Relaxed structures: Fdd2 Ba3P4(110) on P-4m2 AlInAs2(100) [zincblende (110)]

2 cells of Ba3P4(110) on 6 of AlInAs2(100), with [1-10] along [001]; the film is strained by +0.4% and +0.4% in the plane and −0.1% along its normal. The learned potential PET-MAD placed the film on the substrate, for up to three pairs of terminations. DFT then relaxed up to 6 Å on each side of the interface, with the rest of the substrate held and the rest of the film rigid, and the same atoms of each slab alone.

The strained slab of Fdd2 Ba3P4(110) alone (48 Ba and 64 P atoms), relaxed in r2SCAN+rVV10:
112
Lattice="0 11.7964 0 -12.4194 0 0 0 0 35.84" pbc="T T F"
P -11.087 9.544 6.734
P -4.877 9.545 6.734
Ba -12.36 0.49 7.409
Ba -6.151 0.49 7.41
Ba -11.011 6.555 7.413
Ba -4.799 6.556 7.413
P -10.78 3.335 8.32
P -4.57 3.335 8.32
P -9.476 1.518 8.368
P -3.267 1.517 8.368
P -6.269 9.26 8.389
P -0.06 9.26 8.389
Ba -9.325 9.958 9.254
Ba -3.116 9.961 9.253
Ba -7.755 3.825 9.53
Ba -1.545 3.824 9.53
P -10.82 4.78 10.111
P -4.61 4.78 10.111
P -9.358 6.49 10.05
P -3.147 6.489 10.05
P -12.363 10.584 10.272
P -6.153 10.583 10.272
Ba -6.226 7.508 11.19
Ba -0.017 7.508 11.19
Ba -10.892 1.625 11.269
Ba -4.683 1.626 11.269
P -10.95 10.289 12.011
P -4.74 10.289 12.011
P -7.874 2.436 12.404
P -1.664 2.436 12.404
Ba -7.81 11.048 13.04
Ba -1.6 11.048 13.04
Ba -9.355 5.239 13.158
Ba -3.145 5.239 13.158
P -9.265 2.123 14.109
P -3.055 2.123 14.109
P -6.32 6.183 14.152
P -0.111 6.183 14.152
P -7.711 7.919 14.185
P -1.502 7.919 14.185
Ba -12.378 2.802 15.036
Ba -6.168 2.802 15.036
Ba -10.823 8.7 15.039
Ba -4.613 8.7 15.039
P -7.705 9.477 15.893
P -1.495 9.477 15.893
P -6.324 11.218 15.919
P -0.115 11.218 15.919
P -9.26 3.487 15.972
P -3.05 3.487 15.972
Ba -9.361 0.361 16.914
Ba -3.151 0.361 16.914
Ba -7.805 6.349 17.032
Ba -1.595 6.349 17.032
P -7.872 3.158 17.674
P -1.663 3.158 17.674
P -10.979 7.136 18.144
P -4.769 7.136 18.144
Ba -10.915 3.951 18.78
Ba -4.705 3.951 18.78
Ba -6.25 9.938 18.898
Ba -0.04 9.938 18.898
P -12.369 6.822 19.849
P -6.16 6.822 19.849
P -10.816 0.822 19.925
P -4.606 0.822 19.925
P -9.425 10.883 19.892
P -3.215 10.883 19.892
Ba -7.718 1.603 20.779
Ba -1.508 1.603 20.779
Ba -9.273 7.501 20.776
Ba -3.063 7.501 20.776
P -10.809 2.38 21.634
P -4.6 2.38 21.634
P -9.429 4.121 21.659
P -3.219 4.121 21.659
P -12.364 8.186 21.712
P -6.155 8.186 21.712
Ba -6.256 5.06 22.654
Ba -0.046 5.06 22.654
Ba -10.91 11.048 22.772
Ba -4.7 11.048 22.772
P -10.977 7.857 23.414
P -4.768 7.857 23.414
P -7.874 0.039 23.884
P -1.664 0.039 23.884
Ba -7.785 8.664 24.539
Ba -1.575 8.664 24.539
Ba -9.351 2.798 24.623
Ba -3.141 2.798 24.623
P -9.287 11.495 25.578
P -3.078 11.495 25.578
P -7.718 5.512 25.699
P -1.508 5.512 25.699
P -6.258 3.798 25.762
P -0.048 3.798 25.762
Ba -10.865 6.472 26.249
Ba -4.655 6.472 26.249
Ba -6.233 0.345 26.602
Ba -0.024 0.345 26.602
P -9.396 1.089 27.429
P -3.186 1.089 27.429
P -7.703 6.973 27.489
P -1.493 6.973 27.489
P -6.372 8.762 27.458
P -0.162 8.762 27.458
Ba -7.893 3.782 28.398
Ba -1.683 3.782 28.398
Ba -9.281 9.802 28.391
Ba -3.071 9.802 28.391
P -8.055 0.755 29.12
P -1.845 0.755 29.12

The interface (36 Al, 72 As, 48 Ba, 36 In and 64 P atoms), relaxed in r2SCAN+rVV10:
256
Lattice="0 11.7964 0 -12.4194 0 0 0 0 61.44" pbc="T T F"
As -8.284 1.471 6.864
As -4.144 1.471 6.864
As -0.004 1.471 6.864
As -8.284 7.369 6.864
As -4.144 7.369 6.864
As -0.004 7.369 6.864
Al -10.353 2.555 7.607
Al -6.213 2.555 7.607
Al -2.074 2.555 7.607
Al -10.353 8.454 7.607
Al -6.213 8.454 7.607
Al -2.074 8.454 7.607
In -12.418 0.035 9.096
In -8.278 0.035 9.096
In -4.138 0.035 9.096
In -12.418 5.933 9.096
In -8.278 5.933 9.096
In -4.138 5.933 9.096
As -10.349 4.321 9.275
As -6.209 4.321 9.275
As -2.07 4.321 9.275
As -10.349 10.22 9.275
As -6.209 10.22 9.275
As -2.07 10.22 9.275
As -8.28 1.577 11.261
As -4.14 1.577 11.261
As 0 1.577 11.261
Al -10.35 2.933 11.317
Al -6.21 2.933 11.317
Al -2.07 2.933 11.317
As -8.28 7.475 11.261
As -4.14 7.475 11.261
As 0 7.475 11.261
Al -10.35 8.831 11.317
Al -6.21 8.831 11.317
Al -2.07 8.831 11.317
In -8.28 0 13.36
In -4.14 0 13.36
In 0 0 13.36
As -10.35 4.297 13.36
As -6.21 4.297 13.36
As -2.07 4.297 13.36
In -8.28 5.898 13.36
In -4.14 5.898 13.36
In 0 5.898 13.36
As -10.35 10.195 13.36
As -6.21 10.195 13.36
As -2.07 10.195 13.36
As -8.28 1.601 15.43
As -4.14 1.601 15.43
As 0 1.601 15.43
Al -10.35 2.949 15.43
Al -6.21 2.949 15.43
Al -2.07 2.949 15.43
As -8.28 7.499 15.43
As -4.14 7.499 15.43
As 0 7.499 15.43
Al -10.35 8.847 15.43
Al -6.21 8.847 15.43
Al -2.07 8.847 15.43
In -8.28 0 17.499
In -4.14 0 17.499
In 0 0 17.499
As -10.35 4.297 17.499
As -6.21 4.297 17.499
As -2.07 4.297 17.499
In -8.28 5.898 17.499
In -4.14 5.898 17.499
In 0 5.898 17.499
As -10.35 10.195 17.499
As -6.21 10.195 17.499
As -2.07 10.195 17.499
As -8.28 1.601 19.569
As -4.14 1.601 19.569
As 0 1.601 19.569
Al -10.35 2.949 19.569
Al -6.21 2.949 19.569
Al -2.07 2.949 19.569
As -8.28 7.499 19.569
As -4.14 7.499 19.569
As 0 7.499 19.569
Al -10.35 8.847 19.569
Al -6.21 8.847 19.569
Al -2.07 8.847 19.569
In -8.28 0 21.639
In -4.14 0 21.639
In 0 0 21.639
As -10.35 4.297 21.639
As -6.21 4.297 21.639
As -2.07 4.297 21.639
In -8.28 5.898 21.639
In -4.14 5.898 21.639
In 0 5.898 21.639
As -10.35 10.195 21.639
As -6.21 10.195 21.639
As -2.07 10.195 21.639
As -8.28 1.601 23.709
As -4.14 1.601 23.709
As 0 1.601 23.709
Al -10.35 2.949 23.709
Al -6.21 2.949 23.709
Al -2.07 2.949 23.709
As -8.28 7.499 23.709
As -4.14 7.499 23.709
As 0 7.499 23.709
Al -10.35 8.847 23.709
Al -6.21 8.847 23.709
Al -2.07 8.847 23.709
In -4.129 5.843 25.725
In -8.311 5.863 25.735
As -6.221 10.251 25.702
In -12.403 0.029 25.815
In -8.308 0.038 25.826
In -4.124 0.017 25.797
As -10.366 4.251 25.809
As -6.22 4.269 25.789
As -2.039 4.284 25.765
In -12.393 5.918 25.797
As -10.351 10.201 25.798
As -2.052 10.206 25.776
As -4.122 7.538 27.734
Al -6.213 8.832 27.687
Al -2.049 2.932 27.835
As -8.319 7.564 27.759
As -12.409 1.582 27.939
As -4.147 1.601 27.927
Al -10.333 2.945 27.941
Al -6.252 2.938 27.894
As -12.364 7.578 27.882
Al -2.048 8.889 27.873
As -8.288 1.554 27.973
Al -10.327 9.01 27.984
In -8.278 5.565 29.338
In -4.21 5.635 29.434
In -12.361 5.61 29.548
In -4.183 11.386 29.605
As -6.257 9.913 29.799
As -2.101 4.247 29.894
As -6.221 4.173 30.032
As -2.076 9.971 30.043
In -0.093 11.72 29.98
As -10.309 4.16 30.115
In -8.191 11.7 30.065
As -10.329 10.139 30.16
P -6.836 0.752 32.139
P -0.141 0.969 32.322
Ba -0.049 9.468 32.711
Ba -8.081 3.567 32.779
Ba -6.896 9.4 32.873
Ba -1.73 3.561 32.978
P -1.746 0.394 33.789
P -6.38 6.247 33.846
P -0.085 6.274 33.823
P -8.091 0.426 33.944
P -5.045 4.469 33.889
P -11.237 4.463 33.999
Ba -4.897 1.094 34.577
Ba -11.049 1.103 34.876
Ba -3.336 6.871 34.875
Ba -9.521 6.796 35.026
P -4.983 9.478 35.49
P -6.381 7.731 35.61
P -0.162 7.787 35.554
P -11.091 9.473 35.574
P -1.764 1.715 35.675
P -7.949 1.822 35.71
Ba -1.811 10.43 36.604
Ba -6.444 4.61 36.74
Ba -7.98 10.463 36.662
Ba -0.293 4.632 36.78
P -6.489 1.438 37.363
P -0.404 1.442 37.451
P -9.659 5.447 37.864
P -3.45 5.447 37.864
Ba -9.595 2.262 38.501
Ba -3.386 2.262 38.501
Ba -11.14 8.249 38.619
Ba -4.93 8.249 38.619
P -11.05 5.133 39.57
P -4.84 5.133 39.57
P -8.105 9.194 39.613
P -1.896 9.194 39.613
P -9.496 10.929 39.645
P -3.287 10.929 39.645
Ba -7.954 5.812 40.497
Ba -1.744 5.812 40.497
Ba -6.399 11.71 40.499
Ba -0.189 11.71 40.499
P -9.49 0.691 41.354
P -3.28 0.691 41.354
P -8.11 2.432 41.38
P -1.9 2.432 41.38
P -11.045 6.497 41.432
P -4.835 6.497 41.432
Ba -11.146 3.371 42.374
Ba -4.936 3.371 42.374
Ba -9.59 9.359 42.493
Ba -3.38 9.359 42.493
P -9.658 6.169 43.135
P -3.448 6.169 43.135
P -6.554 10.146 43.605
P -0.345 10.146 43.605
Ba -6.49 6.961 44.241
Ba -0.281 6.961 44.241
Ba -8.035 1.152 44.359
Ba -1.825 1.152 44.359
P -7.945 9.832 45.31
P -1.735 9.832 45.31
P -11.21 2.097 45.353
P -5.001 2.097 45.353
P -6.392 3.832 45.386
P -0.182 3.832 45.386
Ba -9.503 4.613 46.24
Ba -3.294 4.613 46.24
Ba -11.058 10.512 46.237
Ba -4.849 10.512 46.237
P -6.385 5.391 47.094
P -0.175 5.391 47.094
P -11.214 7.131 47.12
P -5.005 7.131 47.12
P -7.94 11.197 47.173
P -1.73 11.197 47.173
Ba -8.041 8.07 48.115
Ba -1.831 8.07 48.115
Ba -6.485 2.262 48.233
Ba -0.276 2.262 48.233
P -6.553 10.868 48.875
P -0.343 10.868 48.875
P -9.659 3.049 49.345
P -3.45 3.049 49.345
Ba -9.57 11.675 50
Ba -3.36 11.675 50
Ba -11.136 5.809 50.084
Ba -4.926 5.809 50.084
P -11.072 2.709 51.038
P -4.863 2.709 51.038
P -8.043 6.808 51.222
P -1.833 6.808 51.222
P -9.503 8.522 51.16
P -3.293 8.522 51.16
Ba -6.44 9.482 51.71
Ba -0.23 9.482 51.71
Ba -8.018 3.355 52.062
Ba -1.809 3.355 52.062
P -11.181 4.099 52.89
P -4.971 4.099 52.89
P -9.488 9.983 52.949
P -3.278 9.983 52.949
P -8.157 11.773 52.919
P -1.947 11.773 52.919
Ba -11.066 1.016 53.852
Ba -4.856 1.016 53.852
Ba -9.678 6.793 53.859
Ba -3.468 6.793 53.859
P -9.84 3.766 54.581
P -3.63 3.766 54.581
